Relaxed point defects in Y3BiS6 (P21/m)

Each is one defect in a periodic cell, named by the atoms that it adds and removes. Nearby atoms may have rearranged, and its site needn't be the most stable one. Unless it was free, the lattice is the bulk crystal's, which may come from another functional.

V in place of one Y atom (Bi6S36VY17, atomic moments summing to 1.8 μB), loosely relaxed in r2SCAN:
60
Lattice="-11.1569 0 0.0016 3.6921 0 -10.7334 0 -12.0394 0" pbc="T T T"
S 2.334 -9.078 -10.083
S 2.271 -5.017 -10.055
S 2.341 -0.948 -10.082
S -3.1 -9.237 -9.908
Y -0.394 -9.013 -9.869
Y -0.379 -1.01 -9.868
S -3.109 -0.77 -9.94
S -3.162 -5.007 -9.797
Y -0.454 -5.022 -9.815
Y -7.203 -11.026 -8.991
Y -7.357 -7.027 -8.952
Y -7.355 -3.012 -8.951
S -0.589 -11.03 -8.033
S -0.708 -7.047 -8.024
S -0.712 -2.981 -8.038
S -5.855 -8.989 -7.752
S -5.841 -1.038 -7.77
S -5.906 -5.022 -7.73
Bi -3.284 -11.022 -7.526
Bi -3.474 -7.001 -7.249
Bi -3.467 -3.023 -7.227
S -8.625 -11.038 -6.63
S -8.685 -7.049 -6.588
S -8.689 -2.983 -6.595
S -2.344 -1.001 -5.751
S -2.343 -9.019 -5.736
S -2.402 -5.018 -5.697
Y -7.367 -9.056 -5.364
Y -0.098 -7.053 -5.352
Y -7.44 -5.012 -5.397
Y -0.107 -2.993 -5.355
Y -7.362 -0.981 -5.367
Y -0.052 -11.047 -5.344
S -5.1 -11.035 -5.045
S -5.176 -7.049 -4.944
S -5.178 -3.003 -4.95
S 1.236 -9.042 -4.159
S 1.175 -5.02 -4.163
S 1.236 -1.008 -4.166
Bi -4.083 -9.098 -3.38
Bi -4.129 -0.947 -3.351
Bi -4.199 -5.021 -3.263
S -1.557 -11.037 -2.964
S -1.56 -7.061 -2.973
S -1.56 -2.98 -2.974
S -6.87 -5.031 -2.709
S -6.814 -0.872 -2.658
S -6.819 -9.196 -2.628
Y -0.06 -9.05 -1.783
Y -0.18 -5.015 -1.801
Y -0.06 -0.99 -1.792
S -4.458 -11.042 -1.03
S -4.359 -7.011 -0.983
S -4.367 -3.016 -0.976
V -6.911 -11.044 -0.928
Y -7.094 -7.094 -0.851
Y -7.104 -2.952 -0.891
S -9.57 -11.04 -0.725
S -9.784 -7.002 -0.665
S -9.783 -3.03 -0.66

V in place of one Y atom (Bi6S36VY17, charge -2, atomic moments summing to 1.9 μB), loosely relaxed in r2SCAN:
60
Lattice="-11.1569 0 0.0016 3.6921 0 -10.7334 0 -12.0394 0" pbc="T T T"
S 2.313 -9.056 -10.076
S 2.269 -5.013 -10.064
S 2.312 -0.976 -10.076
S -3.106 -9.165 -9.863
Y -0.414 -9.049 -9.908
Y -0.449 -5.03 -9.858
Y -0.416 -0.998 -9.899
S -3.103 -0.887 -9.854
S -3.144 -5.025 -9.819
Y -7.237 -11.036 -8.987
Y -7.348 -7.024 -8.936
Y -7.343 -3.006 -8.934
S -0.563 -11.029 -8.049
S -0.656 -7.042 -8.043
S -0.647 -2.993 -8.042
S -5.903 -9.004 -7.755
S -5.937 -5.018 -7.757
S -5.906 -1.022 -7.759
Bi -3.219 -10.977 -7.485
Bi -3.319 -7.002 -7.259
Bi -3.297 -2.917 -7.244
S -8.655 -11.034 -6.614
S -8.707 -7.04 -6.591
S -8.701 -2.996 -6.588
S -2.297 -9.083 -5.752
S -2.346 -5.04 -5.727
S -2.295 -0.96 -5.747
Y -7.377 -9.045 -5.373
Y -7.415 -5.022 -5.412
Y -7.376 -0.988 -5.378
Y -0.068 -11.038 -5.334
Y -0.122 -7.043 -5.339
Y -0.117 -2.996 -5.335
S -5.124 -11.034 -5.045
S -5.183 -7.038 -4.973
S -5.181 -2.975 -4.969
S 1.232 -9.03 -4.152
S 1.192 -5.022 -4.154
S 1.233 -1.01 -4.151
Bi -4.225 -5.049 -3.374
Bi -4.205 -9.136 -3.339
Bi -4.221 -0.966 -3.317
S -1.53 -11.041 -2.952
S -1.539 -7.063 -2.959
S -1.536 -2.991 -2.96
S -6.831 -9.16 -2.666
S -6.864 -5.022 -2.719
S -6.84 -0.882 -2.665
Y -0.072 -9.066 -1.774
Y -0.176 -5.027 -1.805
Y -0.076 -0.978 -1.774
S -4.439 -11.037 -1.039
S -4.363 -7.025 -0.99
S -4.364 -3.005 -0.987
V -6.946 -11.032 -0.895
Y -7.095 -7.098 -0.866
Y -7.099 -2.93 -0.858
S -9.639 -11.042 -0.692
S -9.779 -7.008 -0.656
S -9.783 -3.038 -0.659

V in place of one Y atom (Bi6S36VY17, charge -1, atomic moments summing to 2.6 μB), loosely relaxed in r2SCAN:
60
Lattice="-11.1569 0 0.0016 3.6921 0 -10.7334 0 -12.0394 0" pbc="T T T"
S 2.324 -9.068 -10.072
S 2.274 -5.015 -10.06
S 2.325 -0.962 -10.072
Y -0.401 -9.033 -9.9
Y -0.399 -1.008 -9.895
S -3.101 -9.163 -9.837
S -3.15 -5.019 -9.799
Y -0.444 -5.021 -9.837
S -3.098 -0.874 -9.832
Y -7.221 -11.035 -8.987
Y -7.357 -7.027 -8.945
Y -7.356 -3.005 -8.944
S -0.566 -11.036 -8.047
S -0.673 -7.042 -8.041
S -0.672 -2.997 -8.038
S -5.92 -5.017 -7.752
S -5.874 -8.992 -7.748
S -5.872 -1.039 -7.748
Bi -3.236 -11.03 -7.567
Bi -3.411 -7.034 -7.297
Bi -3.41 -2.976 -7.294
S -8.637 -11.033 -6.612
S -8.692 -7.036 -6.585
S -8.69 -2.991 -6.585
S -2.322 -9.021 -5.761
S -2.321 -1.006 -5.76
S -2.379 -5.014 -5.727
Y -7.371 -9.041 -5.361
Y -7.415 -5.013 -5.394
Y -7.369 -0.985 -5.36
Y -0.06 -11.042 -5.341
Y -0.108 -7.049 -5.346
Y -0.107 -2.996 -5.345
S -5.108 -11.042 -5.04
S -5.164 -7.035 -4.974
S -5.167 -3.005 -4.971
S 1.229 -9.036 -4.156
S 1.189 -5.021 -4.16
S 1.229 -1.005 -4.155
Bi -4.173 -9.126 -3.324
Bi -4.184 -5.032 -3.33
Bi -4.183 -0.939 -3.309
S -1.548 -11.037 -2.972
S -1.55 -7.043 -2.968
S -1.547 -2.991 -2.967
S -6.824 -9.156 -2.658
S -6.853 -5.019 -2.703
S -6.829 -0.881 -2.654
Y -0.076 -9.055 -1.776
Y -0.168 -5.018 -1.803
Y -0.075 -0.979 -1.776
S -4.447 -11.041 -1.037
S -4.363 -7.018 -0.989
S -4.365 -3.015 -0.989
V -6.952 -11.033 -0.901
Y -7.098 -7.101 -0.871
Y -7.101 -2.935 -0.867
S -9.649 -11.036 -0.698
S -9.779 -7.008 -0.656
S -9.78 -3.029 -0.656

V in place of one Y atom (Bi6S36VY17, charge +1, atomic moments summing to 1 μB), loosely relaxed in r2SCAN:
60
Lattice="-11.1569 0 0.0016 3.6921 0 -10.7334 0 -12.0394 0" pbc="T T T"
S 2.299 -9.044 -10.076
S 2.3 -0.986 -10.076
S -3.114 -9.352 -10.02
S 2.258 -5.013 -10.035
S -3.107 -0.683 -10.019
Y -0.39 -8.988 -9.818
S -3.207 -5.002 -9.798
Y -0.485 -5.024 -9.809
Y -0.382 -1.045 -9.822
Y -7.275 -11.033 -9.014
Y -7.375 -7.03 -8.949
Y -7.372 -2.999 -8.948
S -0.645 -11.04 -8.036
S -0.754 -7.047 -8.018
S -0.753 -2.995 -8.019
S -5.831 -9.012 -7.789
S -5.827 -1.015 -7.792
S -5.906 -5.015 -7.704
Bi -3.436 -11.069 -7.636
Bi -3.53 -3.154 -7.26
Bi -3.554 -6.956 -7.211
S -8.616 -11.031 -6.61
S -8.676 -7.062 -6.575
S -8.676 -2.955 -6.578
S -2.325 -8.994 -5.79
S -2.317 -1.033 -5.812
S -2.436 -5.023 -5.672
Y -0.013 -11.049 -5.382
Y -0.103 -7.065 -5.362
Y -7.477 -5.005 -5.39
Y -0.104 -2.99 -5.358
Y -7.332 -9.065 -5.335
Y -7.328 -0.949 -5.336
S -5.057 -11.034 -5.085
S -5.195 -7.055 -4.925
S -5.189 -2.978 -4.933
S 1.233 -9.04 -4.153
S 1.233 -1.012 -4.151
S 1.132 -5.025 -4.149
Bi -3.815 -9.021 -3.559
Bi -3.803 -0.956 -3.594
Bi -4.265 -4.968 -3.165
S -1.594 -11.039 -3.033
S -1.605 -7.093 -2.981
S -1.605 -2.948 -2.983
S -6.92 -5.015 -2.703
S -6.816 -9.277 -2.594
S -6.834 -0.74 -2.59
Y -0.047 -9.068 -1.763
Y -0.222 -5.018 -1.783
Y -0.05 -0.968 -1.764
V -6.525 -11.032 -1.014
S -4.295 -11.035 -0.993
S -4.402 -6.998 -0.958
S -4.403 -3.038 -0.965
Y -7.124 -7.118 -0.894
Y -7.129 -2.91 -0.904
S -9.728 -11.039 -0.689
S -9.814 -6.992 -0.669
S -9.817 -3.044 -0.668

V in place of one Y atom (Bi6S36VY17, charge +2), relaxed in r2SCAN:
60
Lattice="-11.1569 0 0.0016 3.6921 0 -10.7334 0 -12.0394 0" pbc="T T T"
S 2.296 -9.043 -10.098
S 2.292 -0.988 -10.096
S -3.129 -9.397 -10.029
S 2.249 -5.013 -10.044
S -3.122 -0.641 -10.023
Y -0.392 -8.999 -9.816
S -3.22 -5.001 -9.784
Y -0.48 -5.025 -9.801
Y -0.39 -1.029 -9.817
Y -7.287 -11.035 -9.036
Y -7.384 -7.029 -8.962
Y -7.383 -3 -8.959
S -0.672 -11.036 -8.036
S -0.785 -7.054 -8.025
S -0.779 -2.99 -8.025
S -5.83 -9.014 -7.804
S -5.828 -1.015 -7.805
S -5.908 -5.016 -7.693
Bi -3.494 -11.076 -7.583
Bi -3.598 -6.945 -7.17
Bi -3.567 -3.175 -7.228
S -8.614 -11.032 -6.633
S -8.676 -7.063 -6.59
S -8.675 -2.955 -6.59
S -2.321 -9.005 -5.798
S -2.307 -1.021 -5.823
S -2.453 -5.025 -5.65
Y 0.015 -11.05 -5.401
Y -7.32 -9.068 -5.376
Y -0.091 -7.072 -5.382
Y -7.488 -5.006 -5.384
Y -0.089 -2.987 -5.376
Y -7.312 -0.947 -5.375
S -5.094 -11.036 -5.041
S -5.219 -7.071 -4.884
S -5.213 -2.961 -4.894
S 1.261 -9.041 -4.16
S 1.116 -5.028 -4.157
S 1.262 -1.01 -4.156
Bi -3.699 -9.002 -3.557
Bi -3.689 -0.97 -3.594
Bi -4.323 -4.963 -3.133
S -1.584 -11.04 -3.044
S -1.602 -7.121 -2.992
S -1.603 -2.919 -2.996
S -6.958 -5.013 -2.677
S -6.864 -9.347 -2.524
S -6.882 -0.669 -2.511
Y -0.018 -9.072 -1.766
Y -0.236 -5.017 -1.79
Y -0.023 -0.965 -1.765
V -6.545 -11.022 -1.064
S -4.323 -11.033 -1.023
S -4.422 -7.008 -0.961
S -4.425 -3.025 -0.967
Y -7.134 -7.098 -0.834
Y -7.144 -2.922 -0.845
S -9.709 -11.038 -0.69
S -9.819 -6.982 -0.68
S -9.825 -3.056 -0.677

V in place of one Y atom (Bi6S36VY17, charge -4, atomic moments summing to 1.9 μB), loosely relaxed in r2SCAN:
60
Lattice="-11.1569 0 0.0016 3.6921 0 -10.7334 0 -12.0394 0" pbc="T T T"
S -3.191 -9.296 -10.146
S 2.26 -9.051 -10.099
S 2.248 -1.021 -10.083
S 2.24 -5.011 -10.029
Y -0.442 -9.077 -9.906
Y -0.488 -5.049 -9.901
S -3.15 -0.995 -9.889
Y -0.492 -0.99 -9.874
S -3.152 -5.051 -9.837
Y -7.363 -11.099 -9.024
Y -7.401 -6.992 -8.932
Y -7.367 -3.019 -8.9
S -0.726 -10.965 -8.037
S -0.615 -7.109 -8.034
S -0.57 -3.012 -8.029
S -6.064 -9.078 -7.862
Bi -3.516 -10.406 -7.806
S -5.954 -5.03 -7.762
S -5.987 -1.015 -7.789
Bi -3.18 -2.845 -7.335
Bi -3.227 -7.489 -7.189
S -8.739 -11.045 -6.635
S -8.688 -7.026 -6.544
S -8.703 -3.017 -6.538
S -2.194 -4.818 -5.682
S -2.191 -1.049 -5.671
Y -7.402 -9.087 -5.37
Y -7.321 -5.019 -5.397
Y -7.39 -0.977 -5.401
Y -0.144 -11.008 -5.344
S -2.007 -8.886 -5.321
Y -0.084 -6.981 -5.244
Y -0.119 -2.967 -5.24
S -5.086 -11.025 -5.051
S -5.162 -2.808 -5.059
S -5.206 -7.369 -5.03
S 1.266 -9.027 -4.108
S 1.259 -4.976 -4.076
S 1.251 -0.94 -4.118
Bi -4.208 -4.987 -3.767
Bi -4.124 -0.962 -3.413
Bi -4.258 -9.149 -3.272
S -1.517 -11.051 -2.89
S -1.478 -6.959 -2.801
S -1.48 -2.94 -2.826
S -6.874 -9.21 -2.672
S -6.85 -5.036 -2.741
S -6.803 -0.941 -2.723
Y -0.075 -9.038 -1.762
Y -0.12 -4.969 -1.743
Y -0.037 -0.97 -1.745
V -6.973 -11.176 -0.998
S -4.443 -11.102 -1.019
S -4.388 -7.09 -0.96
Y -7.087 -7.026 -0.947
Y -7.041 -2.979 -0.912
S -4.338 -2.997 -0.928
S -9.656 -11.032 -0.661
S -9.762 -7.01 -0.596
S -9.739 -3.007 -0.579

V in place of one Y atom (Bi6S36VY17, charge -3, atomic moments summing to 2.6 μB), loosely relaxed in r2SCAN:
60
Lattice="-11.1569 0 0.0016 3.6921 0 -10.7334 0 -12.0394 0" pbc="T T T"
S -3.191 -9.286 -10.172
S 2.257 -9.056 -10.09
S 2.233 -1.008 -10.073
S 2.231 -5.011 -10.044
Y -0.448 -9.087 -9.925
S -3.172 -5.048 -9.859
Y -0.501 -5.047 -9.854
S -3.163 -0.992 -9.93
Y -0.523 -1.014 -9.893
Y -7.343 -11.094 -9.009
Y -7.406 -6.989 -8.942
Y -7.386 -3.014 -8.907
S -0.724 -10.985 -8.059
S -0.602 -7.128 -8.037
S -0.607 -3.013 -8.025
Bi -3.514 -10.436 -7.839
S -6.048 -9.048 -7.822
S -5.988 -5.018 -7.777
S -5.982 -1.036 -7.759
Bi -3.281 -2.896 -7.27
Bi -3.217 -7.489 -7.207
S -8.725 -11.029 -6.613
S -8.689 -7.03 -6.545
S -8.719 -3.005 -6.542
S -2.204 -4.853 -5.655
S -2.224 -1.065 -5.676
Y -0.152 -11.01 -5.356
Y -7.396 -9.064 -5.365
Y -7.363 -5.008 -5.4
Y -7.403 -0.979 -5.401
S -2.008 -8.878 -5.331
Y -0.076 -6.984 -5.258
Y -0.129 -2.974 -5.264
S -5.072 -10.992 -5.051
S -5.112 -7.093 -4.974
S -5.104 -3.018 -5.02
S 1.252 -9.031 -4.099
S 1.262 -4.974 -4.071
S 1.218 -0.951 -4.118
Bi -3.918 -5.012 -3.46
Bi -4.085 -0.953 -3.411
Bi -4.24 -9.105 -3.268
S -1.555 -11.06 -2.918
S -1.528 -6.908 -2.813
S -6.76 -5.032 -2.763
S -1.54 -2.988 -2.836
S -6.793 -0.979 -2.77
S -6.862 -9.168 -2.705
Y -0.105 -9.053 -1.759
Y -0.087 -4.969 -1.727
Y -0.071 -0.97 -1.741
S -4.447 -11.098 -1.074
V -6.978 -11.177 -1.044
S -4.373 -7.059 -0.977
Y -7.094 -7.012 -0.957
S -4.328 -3.049 -0.981
Y -7.049 -2.983 -0.923
S -9.688 -11.034 -0.677
S -9.774 -7.028 -0.618
S -9.748 -2.986 -0.594

V in place of one Y atom (Bi6S36VY17, charge +2), relaxed in HSE06:
60
Lattice="-11.1569 0 0.0016 3.6921 0 -10.7334 0 -12.0394 0" pbc="T T T"
S 2.292 -9.044 -10.096
S 2.289 -0.986 -10.095
S -3.126 -9.43 -10.046
S 2.258 -5.012 -10.045
S -3.118 -0.611 -10.037
Y -0.401 -9 -9.818
S -3.219 -5 -9.777
Y -0.487 -5.028 -9.792
Y -0.397 -1.032 -9.819
Y -7.289 -11.035 -9.029
Y -7.38 -7.033 -8.959
Y -7.379 -2.995 -8.957
S -0.703 -11.039 -8.028
S -0.816 -7.065 -8.021
S -0.81 -2.983 -8.021
S -5.84 -9.018 -7.791
S -5.836 -1.01 -7.791
S -5.914 -5.015 -7.682
Bi -3.491 -11.083 -7.596
Bi -3.598 -6.925 -7.152
Bi -3.565 -3.196 -7.214
S -8.606 -11.03 -6.619
S -8.665 -7.065 -6.578
S -8.666 -2.946 -6.579
S -2.326 -8.997 -5.82
S -2.314 -1.029 -5.847
S -2.471 -5.026 -5.65
Y 0.028 -11.051 -5.396
Y -7.311 -9.068 -5.378
Y -0.08 -7.075 -5.384
Y -7.491 -5.002 -5.391
Y -0.079 -2.984 -5.376
Y -7.303 -0.942 -5.375
S -5.063 -11.035 -5.049
S -5.201 -7.076 -4.869
S -5.196 -2.958 -4.883
S 1.26 -9.044 -4.167
S 1.115 -5.029 -4.164
S 1.262 -1.011 -4.162
Bi -3.67 -8.998 -3.589
Bi -3.672 -0.969 -3.628
S -1.575 -11.039 -3.071
Bi -4.358 -4.957 -3.104
S -1.596 -7.122 -3.016
S -1.595 -2.917 -3.018
S -6.962 -5.012 -2.675
S -6.851 -9.362 -2.502
S -6.869 -0.656 -2.489
Y -0.031 -9.072 -1.77
Y -0.242 -5.016 -1.793
Y -0.036 -0.964 -1.77
V -6.504 -11.023 -1.077
S -4.316 -11.034 -1.024
S -4.43 -7.001 -0.951
S -4.434 -3.037 -0.957
Y -7.133 -7.109 -0.822
Y -7.144 -2.914 -0.832
S -9.732 -11.037 -0.688
S -9.828 -6.984 -0.683
S -9.834 -3.052 -0.68

V in place of one Y atom (Bi6S36VY17, charge +1, atomic moments summing to 1 μB), relaxed in HSE06:
60
Lattice="-11.1569 0 0.0016 3.6921 0 -10.7334 0 -12.0394 0" pbc="T T T"
S 2.298 -9.047 -10.076
S 2.299 -0.981 -10.076
S -3.11 -9.363 -10.022
S 2.266 -5.012 -10.033
S -3.102 -0.675 -10.017
Y -0.397 -8.989 -9.826
S -3.205 -5.001 -9.803
Y -0.488 -5.025 -9.805
Y -0.388 -1.045 -9.831
Y -7.27 -11.032 -9.006
Y -7.367 -7.033 -8.947
Y -7.364 -2.995 -8.946
S -0.667 -11.042 -8.028
S -0.777 -7.057 -8.012
S -0.775 -2.987 -8.013
S -5.843 -9.013 -7.769
S -5.841 -1.01 -7.773
S -5.916 -5.015 -7.694
Bi -3.415 -11.071 -7.646
Bi -3.52 -3.168 -7.25
Bi -3.545 -6.943 -7.2
S -8.616 -11.029 -6.598
S -8.67 -7.064 -6.567
S -8.671 -2.947 -6.57
S -2.342 -8.988 -5.803
S -2.332 -1.04 -5.828
S -2.451 -5.023 -5.674
Y -0.01 -11.051 -5.372
Y -0.096 -7.066 -5.356
Y -7.482 -5.002 -5.401
Y -0.096 -2.991 -5.352
Y -7.333 -9.065 -5.334
Y -7.328 -0.945 -5.335
S -5.036 -11.033 -5.085
S -5.177 -7.056 -4.915
S -5.171 -2.976 -4.924
S 1.229 -9.044 -4.16
S 1.135 -5.026 -4.155
S 1.232 -1.01 -4.158
Bi -3.82 -9.024 -3.579
Bi -3.805 -0.955 -3.616
Bi -4.295 -4.965 -3.149
S -1.586 -11.04 -3.05
S -1.598 -7.094 -2.999
S -1.596 -2.947 -3.002
S -6.917 -5.013 -2.705
S -6.792 -9.277 -2.589
S -6.809 -0.743 -2.586
Y -0.058 -9.068 -1.768
Y -0.23 -5.018 -1.788
Y -0.059 -0.968 -1.77
V -6.521 -11.036 -1.015
S -4.307 -11.037 -0.994
S -4.402 -6.992 -0.953
S -4.406 -3.047 -0.96
Y -7.117 -7.124 -0.887
Y -7.124 -2.902 -0.897
S -9.726 -11.038 -0.69
S -9.817 -6.994 -0.675
S -9.82 -3.042 -0.673

V in place of one Y atom (Bi6S36VY17, atomic moments summing to 1.8 μB), relaxed in HSE06:
60
Lattice="-11.1569 0 0.0016 3.6921 0 -10.7334 0 -12.0394 0" pbc="T T T"
S 2.342 -9.077 -10.08
S 2.281 -5.016 -10.055
S 2.346 -0.956 -10.079
S -3.101 -9.234 -9.902
Y -0.387 -9.023 -9.886
Y -0.382 -1.008 -9.889
S -3.105 -0.769 -9.937
S -3.164 -5.016 -9.808
Y -0.456 -5.02 -9.816
Y -7.2 -11.031 -8.988
Y -7.346 -7.027 -8.946
Y -7.343 -3.01 -8.948
S -0.603 -11.036 -8.033
S -0.723 -7.057 -8.027
S -0.729 -2.972 -8.035
S -5.863 -8.995 -7.738
S -5.916 -5.021 -7.716
S -5.862 -1.037 -7.749
Bi -3.251 -11.03 -7.527
Bi -3.45 -6.994 -7.24
Bi -3.452 -3.013 -7.212
S -8.63 -11.033 -6.628
S -8.683 -7.049 -6.584
S -8.687 -2.98 -6.592
S -2.358 -9.022 -5.759
S -2.357 -1.003 -5.752
S -2.414 -5.013 -5.701
Y -7.371 -9.053 -5.372
Y -7.444 -5.01 -5.407
Y -7.374 -0.977 -5.384
Y -0.051 -11.047 -5.337
Y -0.094 -7.057 -5.348
Y -0.1 -2.991 -5.349
S -5.094 -11.04 -5.031
S -5.161 -7.051 -4.934
S -5.169 -2.994 -4.931
S 1.237 -9.044 -4.17
S 1.175 -5.022 -4.173
S 1.237 -1.005 -4.169
Bi -4.111 -9.114 -3.385
Bi -4.222 -5.029 -3.259
Bi -4.155 -0.939 -3.343
S -1.539 -11.033 -2.983
S -1.547 -7.064 -2.989
S -1.543 -2.979 -2.985
S -6.861 -5.021 -2.709
S -6.807 -0.854 -2.656
S -6.801 -9.202 -2.637
Y -0.061 -9.053 -1.789
Y -0.183 -5.018 -1.809
Y -0.067 -0.983 -1.793
S -4.458 -11.045 -1.032
S -4.367 -7.01 -0.978
S -4.371 -3.023 -0.979
V -6.917 -11.038 -0.912
Y -7.093 -7.095 -0.859
Y -7.097 -2.951 -0.869
S -9.576 -11.04 -0.719
S -9.783 -7.002 -0.665
S -9.783 -3.03 -0.667

V in place of one Y atom (Bi6S36VY17, charge -1, atomic moments summing to 2.6 μB), relaxed in HSE06:
60
Lattice="-11.1569 0 0.0016 3.6921 0 -10.7334 0 -12.0394 0" pbc="T T T"
S 2.325 -9.058 -10.066
S 2.289 -5.015 -10.062
S 2.326 -0.973 -10.065
Y -0.4 -9.029 -9.903
Y -0.399 -1.01 -9.897
S -3.101 -9.144 -9.807
S -3.141 -5.02 -9.804
Y -0.435 -5.02 -9.847
S -3.099 -0.898 -9.796
Y -7.229 -11.035 -8.979
Y -7.339 -7.023 -8.935
Y -7.339 -3.008 -8.936
S -0.573 -11.035 -8.043
S -0.673 -7.038 -8.035
S -0.672 -3 -8.033
S -5.891 -9.002 -7.735
S -5.929 -5.016 -7.742
S -5.891 -1.03 -7.735
Bi -3.199 -11.023 -7.581
Bi -3.366 -7.044 -7.3
Bi -3.366 -2.959 -7.298
S -8.655 -11.032 -6.612
S -8.689 -7.033 -6.58
S -8.689 -2.989 -6.582
S -2.333 -9.022 -5.774
S -2.331 -1.003 -5.772
S -2.383 -5.014 -5.737
Y -7.383 -9.041 -5.383
Y -7.413 -5.011 -5.404
Y -7.383 -0.982 -5.383
Y -0.062 -11.042 -5.329
Y -0.102 -7.047 -5.335
Y -0.102 -2.997 -5.333
S -5.113 -11.044 -5.011
S -5.149 -7.032 -4.977
S -5.15 -3.006 -4.973
S 1.229 -9.038 -4.16
S 1.196 -5.021 -4.167
S 1.229 -1.004 -4.159
Bi -4.226 -9.127 -3.318
Bi -4.203 -5.035 -3.348
Bi -4.233 -0.947 -3.307
S -1.534 -11.035 -2.991
S -1.538 -7.038 -2.979
S -1.537 -2.995 -2.977
S -6.827 -9.131 -2.677
S -6.84 -5.018 -2.704
S -6.832 -0.913 -2.676
Y -0.09 -9.055 -1.784
Y -0.168 -5.018 -1.812
Y -0.09 -0.978 -1.784
S -4.422 -11.043 -1.041
S -4.365 -7.022 -0.984
S -4.368 -3.011 -0.983
V -6.971 -11.043 -0.897
Y -7.093 -7.088 -0.857
Y -7.095 -2.948 -0.85
S -9.667 -11.037 -0.693
S -9.78 -7.009 -0.657
S -9.781 -3.026 -0.658

V in place of one Y atom (Bi6S36VY17, charge -2, atomic moments summing to 2 μB), relaxed in HSE06:
60
Lattice="-11.1569 0 0.0016 3.6921 0 -10.7334 0 -12.0394 0" pbc="T T T"
S 2.312 -9.049 -10.074
S 2.277 -5.011 -10.067
S 2.309 -0.982 -10.076
Y -0.414 -9.039 -9.915
Y -0.439 -5.023 -9.866
Y -0.417 -0.994 -9.908
S -3.109 -9.14 -9.836
S -3.13 -5.019 -9.83
S -3.107 -0.908 -9.835
Y -7.248 -11.038 -8.978
Y -7.332 -7.019 -8.932
Y -7.331 -3.009 -8.93
S -0.568 -11.027 -8.059
S -0.631 -7.04 -8.045
S -0.627 -2.986 -8.045
S -5.926 -9.017 -7.744
S -5.956 -5.016 -7.748
S -5.93 -1.014 -7.744
Bi -3.17 -10.984 -7.496
Bi -3.239 -7.025 -7.238
Bi -3.228 -2.911 -7.23
S -8.682 -11.035 -6.615
S -8.703 -7.04 -6.587
S -8.703 -2.994 -6.586
S -2.292 -9.116 -5.758
S -2.295 -0.926 -5.758
S -2.33 -5.04 -5.736
Y -7.396 -9.051 -5.395
Y -7.421 -5.019 -5.423
Y -7.398 -0.985 -5.399
Y -0.082 -11.037 -5.324
Y -0.122 -7.037 -5.327
Y -0.12 -2.997 -5.327
S -5.136 -11.041 -5.016
S -5.162 -7.037 -4.976
S -5.159 -2.993 -4.969
S 1.228 -9.03 -4.154
S 1.195 -5.018 -4.16
S 1.227 -1.008 -4.154
Bi -4.24 -5.061 -3.374
Bi -4.264 -9.144 -3.322
Bi -4.274 -0.983 -3.313
S -1.521 -11.037 -2.953
S -1.535 -7.051 -2.968
S -1.533 -2.993 -2.969
S -6.847 -9.141 -2.683
S -6.849 -5.023 -2.725
S -6.853 -0.907 -2.684
Y -0.085 -9.062 -1.781
Y -0.174 -5.024 -1.808
Y -0.088 -0.975 -1.781
S -4.426 -11.033 -1.052
S -4.362 -7.023 -0.995
S -4.368 -2.997 -0.99
V -6.972 -11.041 -0.888
Y -7.09 -7.082 -0.85
Y -7.097 -2.946 -0.843
S -9.65 -11.038 -0.687
S -9.775 -7.011 -0.66
S -9.784 -3.03 -0.663

V in place of one Y atom (Bi6S36VY17, charge -3, atomic moments summing to 2.6 μB), loosely relaxed in HSE06:
60
Lattice="-11.1569 0 0.0016 3.6921 0 -10.7334 0 -12.0394 0" pbc="T T T"
S -3.185 -9.283 -10.195
S 2.264 -9.051 -10.095
S 2.236 -1.007 -10.075
S 2.242 -5.01 -10.048
Y -0.446 -9.094 -9.92
Y -0.491 -5.053 -9.867
S -3.153 -5.049 -9.873
S -3.16 -1.003 -9.917
Y -0.524 -1.015 -9.896
Y -7.353 -11.092 -9.008
Y -7.399 -6.983 -8.936
Y -7.388 -3.013 -8.9
S -0.754 -10.988 -8.057
S -0.607 -7.133 -8.033
S -0.612 -3.019 -8.023
Bi -3.508 -10.398 -7.877
S -6.061 -9.055 -7.808
S -6.004 -5.013 -7.768
S -6.004 -1.028 -7.748
Bi -3.236 -2.873 -7.27
Bi -3.177 -7.537 -7.186
S -8.738 -11.024 -6.613
S -8.682 -7.029 -6.537
S -8.724 -3.004 -6.533
S -2.204 -4.851 -5.672
S -2.219 -1.084 -5.661
Y -7.41 -9.066 -5.374
Y -7.368 -5.005 -5.401
Y -7.428 -0.975 -5.414
Y -0.157 -11.004 -5.349
S -1.994 -8.872 -5.305
Y -0.134 -2.975 -5.252
Y -0.066 -6.989 -5.246
S -5.072 -10.998 -5.037
S -5.093 -7.095 -4.96
S -5.086 -3.02 -5.017
S 1.255 -9.035 -4.103
S 1.265 -4.972 -4.076
S 1.211 -0.947 -4.123
Bi -3.9 -5.012 -3.497
Bi -4.137 -0.958 -3.409
Bi -4.277 -9.106 -3.266
S -1.546 -11.055 -2.928
S -1.516 -6.891 -2.818
S -6.741 -5.026 -2.77
S -1.533 -2.997 -2.837
S -6.795 -0.996 -2.777
S -6.867 -9.163 -2.709
Y -0.108 -9.049 -1.769
Y -0.074 -4.966 -1.73
Y -0.082 -0.968 -1.748
S -4.447 -11.104 -1.073
V -6.991 -11.18 -1.05
S -4.378 -7.072 -0.968
Y -7.089 -6.992 -0.968
S -4.334 -3.04 -0.97
Y -7.048 -2.998 -0.916
S -9.695 -11.035 -0.674
S -9.772 -7.03 -0.613
S -9.754 -2.974 -0.588
